Relaxed structures from a DFT study of interstitial N at the perfect 60° dislocation in Si (Fd-3m)

They can include metastable forms and reference structures, such as a clean host or a free molecule. Learned potentials proposed many of the starting structures, and made any amorphous part.

The defect in the dipole's cell (NSi576, charge -1), relaxed in r2SCAN:
577
Lattice="18.2425 -18.9558 -1.0481 21.6862 18.9558 0.6063 0 0 15.3992" pbc="T T T"
Si 23.815 -0.409 -0.193
Si 25.952 0.438 -0.222
Si 17.623 -2.758 -0.065
Si 19.844 -16.198 0.023
Si 22.126 -15.403 0.032
Si 22.251 -5.929 0.049
Si 15.476 -3.595 0.006
Si 22.087 -3.563 -0.037
Si 24.291 -2.748 -0.018
Si 15.513 -15.424 0.081
Si 15.655 -13.075 0.145
Si 22.285 -13.034 0.077
Si 24.557 -12.272 0.115
Si 17.858 -12.247 0.097
Si 17.895 -9.889 0.112
Si 24.597 -9.877 0.109
Si 20.104 -9.086 0.085
Si 13.502 -6.83 0.148
Si 20.043 -6.724 0.052
Si 26.838 -6.652 0.118
Si 15.642 -5.947 0.088
Si 29.083 -3.299 0.127
Si 11.297 -3.184 0.144
Si 13.548 -9.146 0.18
Si 26.851 -9.076 0.167
Si 29.092 -5.754 0.179
Si 11.35 -9.877 0.348
Si 10.893 -0.934 0.33
Si 31.552 -2.63 0.387
Si 9.128 -6.151 0.482
Si 38.826 -0.415 0.538
Si 6.914 -6.798 0.601
Si 9.142 -3.864 0.589
Si 32.433 -0.38 0.617
Si 34.65 0.405 0.573
Si 34.981 2.755 0.747
Si 4.991 -2.752 0.76
Si 30.849 3.848 0.901
Si 33.046 6.776 0.889
Si 5.44 -0.415 0.976
Si 7.713 0.308 1.042
Si 1.171 0.415 0.993
Si 30.833 6.13 1.005
Si 29.232 0.81 1.075
Si 8.408 2.617 1.136
Si 28.606 9.849 1.132
Si 28.718 3.055 1.233
Si 10.847 3.291 1.339
Si 10.847 5.745 1.294
Si 26.476 6.752 1.271
Si 13.088 9.067 1.311
Si 26.417 9.085 1.274
Si 24.303 13.064 1.345
Si 24.473 3.572 1.435
Si 17.679 5.921 1.423
Si 24.311 5.925 1.369
Si 13.098 6.641 1.355
Si 19.891 6.716 1.417
Si 19.837 9.081 1.394
Si 15.34 9.884 1.368
Si 22.051 9.879 1.367
Si 22.094 12.24 1.395
Si 15.38 12.284 1.368
Si 17.656 13.048 1.413
Si 24.457 15.416 1.422
Si 15.624 2.73 1.486
Si 22.317 2.747 1.513
Si 17.831 3.554 1.5
Si 17.815 15.421 1.459
Si 20.112 16.202 1.484
Si 13.973 -0.456 1.671
Si 20.527 -0.411 1.715
Si 27.273 -0.3 1.675
Si 16.11 0.392 1.654
Si 22.703 0.402 1.711
Si 18.748 -3.567 1.878
Si 25.537 -3.503 1.932
Si 14.373 -2.806 1.925
Si 20.928 -2.759 1.864
Si 16.546 -16.229 1.989
Si 18.78 -15.396 1.961
Si 18.944 -13.036 2.012
Si 21.18 -12.237 2.003
Si 21.225 -9.87 2.009
Si 16.801 -9.096 2.042
Si 23.461 -9.081 2.024
Si 16.737 -6.743 2.015
Si 23.418 -6.702 1.983
Si 18.919 -5.927 1.968
Si 25.651 -5.886 2.019
Si 12.363 -3.908 2.048
Si 27.78 -2.621 1.985
Si 14.594 -12.258 2.078
Si 14.619 -9.922 2.102
Si 27.978 -9.92 2.11
Si 30.228 -6.614 2.133
Si 12.435 -6.19 2.126
Si 10.242 -9.164 2.309
Si 32.52 -5.879 2.259
Si 32.648 -3.497 2.311
Si 10.23 -6.865 2.369
Si 34.999 -2.749 2.369
Si 31.265 0.688 2.358
Si 5.867 -5.974 2.55
Si 8.123 -2.957 2.549
Si 35.573 -0.427 2.508
Si 37.827 0.385 2.498
Si 5.937 -3.646 2.652
Si 33.993 3.623 2.693
Si 10.845 -0.9 2.774
Si 31.794 2.94 2.778
Si 34.075 5.951 2.787
Si 2.205 -0.4 2.917
Si 4.491 0.402 2.949
Si 8.568 -0.674 2.961
Si 4.968 2.74 3.004
Si 29.734 6.822 2.972
Si 29.704 9.124 3.034
Si 7.311 3.463 3.065
Si 7.429 5.856 3.096
Si 27.58 5.999 3.19
Si 9.715 6.601 3.197
Si 11.964 9.908 3.219
Si 25.323 9.909 3.193
Si 25.348 12.242 3.247
Si 12.153 2.627 3.318
Si 27.691 3.663 3.262
Si 14.289 5.884 3.3
Si 21.013 5.922 3.345
Si 16.521 6.705 3.334
Si 23.202 6.724 3.293
Si 16.48 9.088 3.303
Si 23.142 9.079 3.281
Si 18.72 9.875 3.319
Si 18.766 12.245 3.335
Si 21.011 13.036 3.332
Si 18.994 2.756 3.444
Si 25.582 2.787 3.371
Si 14.398 3.5 3.375
Si 21.18 3.562 3.419
Si 21.184 15.397 3.397
Si 23.432 16.221 3.377
Si 12.686 0.307 3.498
Si 17.215 -0.42 3.622
Si 23.952 -0.389 3.638
Si 19.376 0.406 3.607
Si 26.136 0.48 3.605
Si 22.106 -3.551 3.806
Si 17.628 -2.764 3.791
Si 24.322 -2.739 3.824
Si 19.84 -16.197 3.875
Si 15.491 -15.428 3.923
Si 22.12 -15.396 3.881
Si 22.283 -13.029 3.926
Si 17.854 -12.25 3.945
Si 20.106 -9.083 3.932
Si 20.05 -6.718 3.896
Si 15.639 -5.955 3.943
Si 22.262 -5.919 3.893
Si 15.483 -3.601 3.851
Si 11.22 -3 3.857
Si 15.645 -13.074 3.985
Si 24.555 -12.266 3.961
Si 17.895 -9.889 3.96
Si 24.598 -9.873 3.957
Si 26.852 -9.072 4.015
Si 26.84 -6.647 3.968
Si 29.091 -5.758 4.03
Si 29.084 -3.308 3.976
Si 13.549 -9.183 4.059
Si 13.513 -6.873 4.052
Si 11.344 -9.905 4.202
Si 31.516 -2.637 4.215
Si 9.137 -6.1 4.321
Si 32.116 -0.311 4.293
Si 6.924 -6.765 4.446
Si 9.136 -3.801 4.414
Si 38.833 -0.429 4.412
Si 34.45 0.411 4.384
Si 5.014 -2.755 4.627
Si 34.951 2.741 4.587
Si 33.029 6.743 4.746
Si 1.157 0.416 4.843
Si 30.829 3.78 4.776
Si 5.544 -0.429 4.869
Si 30.817 6.078 4.862
Si 7.887 0.286 4.98
Si 8.443 2.623 4.997
Si 28.607 9.882 4.982
Si 10.854 5.751 5.149
Si 26.444 6.835 5.076
Si 26.403 9.149 5.098
Si 10.863 3.3 5.198
Si 24.308 5.937 5.211
Si 13.103 6.643 5.207
Si 13.091 9.068 5.165
Si 19.833 9.086 5.246
Si 15.347 9.867 5.229
Si 22.051 9.881 5.216
Si 22.093 12.243 5.249
Si 15.393 12.257 5.238
Si 24.309 13.055 5.199
Si 15.611 2.731 5.331
Si 28.731 2.968 5.253
Si 17.824 3.552 5.347
Si 24.464 3.581 5.286
Si 17.673 5.923 5.274
Si 19.888 6.719 5.266
Si 17.666 13.025 5.275
Si 17.835 15.39 5.337
Si 24.469 15.412 5.285
Si 20.121 16.189 5.342
Si 22.31 2.756 5.352
Si 13.836 -0.502 5.491
Si 20.556 -0.408 5.531
Si 15.999 0.381 5.485
Si 22.725 0.411 5.507
Si 27.251 -0.321 5.629
Si 18.756 -3.569 5.726
Si 20.937 -2.757 5.707
Si 16.526 -16.23 5.834
Si 18.768 -15.402 5.809
Si 23.414 -6.704 5.833
Si 18.928 -5.928 5.816
Si 12.29 -3.74 5.81
Si 25.535 -3.506 5.785
Si 14.374 -2.81 5.762
Si 27.782 -2.638 5.845
Si 18.937 -13.041 5.862
Si 14.606 -12.276 5.934
Si 21.175 -12.241 5.854
Si 21.221 -9.872 5.859
Si 16.805 -9.095 5.891
Si 23.458 -9.084 5.873
Si 16.746 -6.74 5.863
Si 12.386 -6.064 5.941
Si 25.648 -5.889 5.871
Si 14.635 -9.95 5.961
Si 27.978 -9.914 5.96
Si 30.227 -6.607 5.987
Si 10.245 -9.147 6.149
Si 32.516 -5.864 6.104
Si 10.221 -6.845 6.208
Si 32.637 -3.477 6.151
Si 34.984 -2.745 6.217
Si 35.469 -0.41 6.321
Si 37.763 0.387 6.327
Si 31.385 0.651 6.291
Si 5.884 -5.966 6.408
Si 8.186 -2.954 6.423
Si 29.094 0.883 6.365
Si 5.983 -3.635 6.517
Si 34.017 3.623 6.554
Si 34.085 5.95 6.64
Si 31.828 2.939 6.653
Si 2.182 -0.4 6.754
Si 4.45 0.412 6.76
Si 4.966 2.744 6.844
Si 29.722 6.835 6.814
Si 8.774 -0.731 6.92
Si 7.311 3.478 6.904
Si 7.428 5.865 6.94
Si 29.708 9.137 6.875
Si 27.576 3.895 7.045
Si 27.508 6.175 7.014
Si 9.715 6.608 7.045
Si 23.203 6.731 7.141
Si 23.144 9.085 7.131
Si 11.965 9.913 7.07
Si 25.33 9.906 7.057
Si 25.362 12.243 7.104
Si 12.157 2.595 7.177
Si 25.566 2.793 7.217
Si 14.396 3.489 7.229
Si 14.287 5.876 7.153
Si 21.015 5.923 7.192
Si 16.519 6.701 7.192
Si 16.479 9.084 7.167
Si 18.718 9.873 7.178
Si 18.762 12.244 7.205
Si 21.007 13.032 7.189
Si 23.417 16.218 7.225
Si 18.992 2.755 7.288
Si 21.177 3.562 7.265
Si 21.173 15.393 7.262
Si 17.209 -0.417 7.426
Si 12.752 0.28 7.423
Si 19.38 0.404 7.419
Si 23.811 -0.399 7.481
Si 25.954 0.439 7.453
Si 17.621 -2.758 7.63
Si 19.84 -16.201 7.722
Si 22.123 -15.404 7.729
Si 20.045 -6.723 7.748
Si 22.253 -5.925 7.743
Si 15.474 -3.596 7.703
Si 22.094 -3.559 7.653
Si 24.299 -2.737 7.667
Si 15.497 -15.436 7.785
Si 15.646 -13.084 7.845
Si 22.284 -13.035 7.775
Si 17.851 -12.251 7.796
Si 24.556 -12.271 7.812
Si 17.893 -9.892 7.81
Si 24.597 -9.876 7.807
Si 20.102 -9.086 7.782
Si 13.5 -6.833 7.846
Si 26.837 -6.648 7.819
Si 15.64 -5.949 7.786
Si 29.08 -3.302 7.835
Si 11.299 -3.181 7.844
Si 13.546 -9.15 7.878
Si 26.851 -9.074 7.865
Si 29.088 -5.755 7.885
Si 11.347 -9.882 8.044
Si 10.895 -0.933 8.032
Si 31.518 -2.632 8.07
Si 9.129 -6.145 8.184
Si 32.215 -0.335 8.23
Si 6.916 -6.793 8.303
Si 9.144 -3.86 8.289
Si 38.787 -0.412 8.26
Si 34.502 0.395 8.3
Si 34.961 2.734 8.449
Si 4.993 -2.753 8.461
Si 30.829 3.826 8.625
Si 33.04 6.77 8.588
Si 5.446 -0.417 8.677
Si 7.718 0.308 8.742
Si 1.148 0.413 8.694
Si 30.829 6.115 8.702
Si 29.018 0.942 8.796
Si 8.411 2.617 8.835
Si 28.604 9.857 8.837
Si 28.641 3.195 8.945
Si 10.849 3.291 9.039
Si 10.848 5.745 8.993
Si 26.433 6.832 8.984
Si 13.089 9.067 9.014
Si 26.396 9.143 8.981
Si 24.306 13.056 9.047
Si 24.447 3.585 9.131
Si 17.68 5.92 9.124
Si 24.294 5.939 9.067
Si 13.099 6.64 9.055
Si 19.893 6.716 9.116
Si 19.838 9.08 9.097
Si 15.339 9.888 9.085
Si 22.052 9.878 9.067
Si 22.096 12.237 9.098
Si 15.373 12.292 9.104
Si 17.651 13.052 9.136
Si 24.46 15.41 9.125
Si 15.625 2.729 9.184
Si 22.295 2.755 9.205
Si 17.832 3.553 9.198
Si 17.798 15.427 9.215
Si 20.099 16.202 9.2
Si 13.977 -0.456 9.369
Si 20.498 -0.415 9.39
Si 27.167 -0.292 9.404
Si 16.115 0.392 9.351
Si 22.659 0.407 9.374
Si 18.746 -3.569 9.572
Si 25.518 -3.5 9.626
Si 14.375 -2.807 9.624
Si 20.926 -2.759 9.555
Si 16.538 -16.235 9.692
Si 18.772 -15.402 9.655
Si 18.94 -13.039 9.709
Si 21.176 -12.24 9.7
Si 21.221 -9.872 9.706
Si 16.8 -9.097 9.74
Si 23.456 -9.084 9.721
Si 16.736 -6.745 9.711
Si 23.41 -6.704 9.68
Si 18.918 -5.929 9.665
Si 25.64 -5.888 9.717
Si 12.365 -3.909 9.747
Si 27.751 -2.615 9.684
Si 14.589 -12.261 9.778
Si 14.617 -9.926 9.799
Si 27.974 -9.923 9.809
Si 30.214 -6.617 9.841
Si 12.437 -6.191 9.824
Si 10.243 -9.165 10.007
Si 32.491 -5.824 9.981
Si 31.078 0.708 10.003
Si 10.232 -6.866 10.068
Si 32.569 -3.413 10.057
Si 34.943 -2.686 10.103
Si 37.734 0.386 10.198
Si 5.868 -5.972 10.253
Si 8.126 -2.955 10.25
Si 35.432 -0.347 10.296
Si 5.941 -3.644 10.353
Si 34.003 3.605 10.406
Si 10.85 -0.901 10.477
Si 31.802 2.894 10.489
Si 34.072 5.935 10.48
Si 2.201 -0.401 10.611
Si 4.488 0.401 10.644
Si 8.574 -0.673 10.662
Si 4.965 2.739 10.701
Si 29.733 6.815 10.674
Si 29.707 9.119 10.734
Si 7.309 3.462 10.762
Si 7.427 5.853 10.794
Si 27.619 3.775 10.938
Si 27.543 6.083 10.887
Si 9.714 6.598 10.895
Si 11.961 9.906 10.918
Si 25.318 9.92 10.918
Si 12.155 2.626 11.018
Si 14.291 5.882 11
Si 21.01 5.921 11.048
Si 16.524 6.702 11.038
Si 23.196 6.727 10.999
Si 16.482 9.084 11.011
Si 23.14 9.081 10.986
Si 18.721 9.872 11.024
Si 18.767 12.242 11.045
Si 25.348 12.249 10.96
Si 21.012 13.034 11.035
Si 18.991 2.753 11.145
Si 25.546 2.805 11.068
Si 14.401 3.498 11.075
Si 21.174 3.562 11.122
Si 21.184 15.396 11.103
Si 23.433 16.217 11.078
Si 12.693 0.307 11.199
Si 17.218 -0.421 11.321
Si 23.828 -0.402 11.31
Si 19.379 0.404 11.306
Si 25.963 0.47 11.269
Si 15.485 -3.602 11.55
Si 22.091 -3.558 11.503
Si 17.63 -2.765 11.49
Si 24.299 -2.743 11.521
Si 19.836 -16.198 11.569
Si 15.521 -15.381 11.62
Si 22.115 -15.4 11.577
Si 22.276 -13.036 11.624
Si 17.867 -12.231 11.643
Si 20.11 -9.079 11.631
Si 20.047 -6.717 11.595
Si 15.639 -5.957 11.642
Si 22.256 -5.924 11.592
Si 11.223 -3.002 11.558
Si 15.668 -13.045 11.684
Si 24.545 -12.278 11.659
Si 17.903 -9.877 11.658
Si 24.582 -9.891 11.655
Si 26.831 -9.101 11.713
Si 26.798 -6.691 11.667
Si 29.029 -5.818 11.73
Si 28.967 -3.405 11.677
Si 13.547 -9.187 11.758
Si 13.513 -6.877 11.751
Si 11.342 -9.916 11.898
Si 31.274 -2.635 11.946
Si 9.139 -6.102 12.021
Si 6.926 -6.767 12.146
Si 9.138 -3.803 12.114
Si 38.815 -0.419 12.086
Si 30.944 -0.279 12.129
Si 34.259 0.546 12.161
Si 5.016 -2.753 12.326
Si 35.022 2.754 12.292
Si 33.03 6.73 12.44
Si 1.144 0.419 12.527
Si 30.833 3.739 12.47
Si 5.543 -0.428 12.565
Si 30.821 6.045 12.555
Si 7.887 0.286 12.679
Si 8.442 2.623 12.696
Si 28.609 9.879 12.681
Si 28.718 2.905 12.773
Si 10.853 5.75 12.848
Si 26.445 6.831 12.815
Si 26.406 9.146 12.821
Si 10.863 3.299 12.897
Si 24.305 5.941 12.918
Si 13.102 6.642 12.905
Si 13.09 9.067 12.863
Si 19.837 9.08 12.948
Si 15.341 9.879 12.925
Si 22.052 9.879 12.92
Si 22.097 12.24 12.949
Si 15.383 12.276 12.933
Si 24.31 13.057 12.91
Si 15.613 2.729 13.034
Si 24.45 3.586 12.993
Si 17.676 5.916 12.975
Si 19.89 6.713 12.971
Si 17.658 13.04 12.971
Si 17.816 15.409 13.031
Si 24.473 15.414 12.987
Si 20.109 16.197 13.035
Si 22.301 2.754 13.058
Si 17.827 3.547 13.052
Si 13.842 -0.503 13.194
Si 20.544 -0.41 13.246
Si 16.006 0.379 13.19
Si 22.707 0.41 13.228
Si 28.984 0.6 13.214
Si 26.968 -0.41 13.252
Si 18.756 -3.568 13.429
Si 20.936 -2.758 13.411
Si 16.536 -16.227 13.525
Si 18.772 -15.403 13.509
Si 23.394 -6.723 13.536
Si 18.93 -5.926 13.517
Si 12.291 -3.744 13.511
Si 25.487 -3.547 13.495
Si 14.376 -2.812 13.462
Si 27.705 -2.678 13.549
Si 18.938 -13.042 13.56
Si 14.619 -12.259 13.633
Si 21.173 -12.246 13.554
Si 21.215 -9.88 13.56
Si 16.811 -9.087 13.591
Si 23.448 -9.098 13.574
Si 16.749 -6.735 13.564
Si 12.386 -6.07 13.64
Si 25.621 -5.921 13.574
Si 14.642 -9.938 13.662
Si 27.974 -9.918 13.659
Si 30.218 -6.612 13.678
Si 10.244 -9.159 13.846
Si 32.501 -5.826 13.785
Si 32.602 -3.418 13.817
Si 10.221 -6.854 13.906
Si 34.971 -2.687 13.892
Si 35.498 -0.348 13.933
Si 37.782 0.387 14.018
Si 5.885 -5.966 14.107
Si 8.186 -2.955 14.123
Si 5.983 -3.635 14.216
Si 34.063 3.653 14.235
Si 31.424 0.676 14.27
Si 34.102 5.968 14.343
Si 2.178 -0.394 14.439
Si 31.881 2.965 14.355
Si 4.447 0.413 14.453
Si 4.963 2.745 14.542
Si 29.73 6.816 14.503
Si 8.771 -0.731 14.619
Si 7.308 3.477 14.603
Si 7.425 5.864 14.639
Si 29.706 9.121 14.57
Si 27.647 3.735 14.704
Si 27.55 6.049 14.697
Si 9.713 6.605 14.744
N 29.726 0.524 14.812
Si 23.147 9.082 14.836
Si 11.963 9.91 14.768
Si 25.335 9.899 14.774
Si 25.365 12.238 14.813
Si 12.156 2.594 14.877
Si 25.57 2.78 14.909
Si 14.395 3.488 14.929
Si 14.286 5.875 14.852
Si 21.019 5.919 14.898
Si 16.518 6.698 14.887
Si 23.207 6.727 14.85
Si 16.479 9.08 14.856
Si 18.717 9.87 14.872
Si 18.764 12.24 14.89
Si 21.007 13.033 14.883
Si 21.176 15.395 14.946
Si 23.418 16.225 14.919
Si 18.997 2.753 14.996
Si 21.183 3.557 14.976
Si 17.215 -0.416 15.137
Si 12.751 0.279 15.122
Si 19.39 0.404 15.14
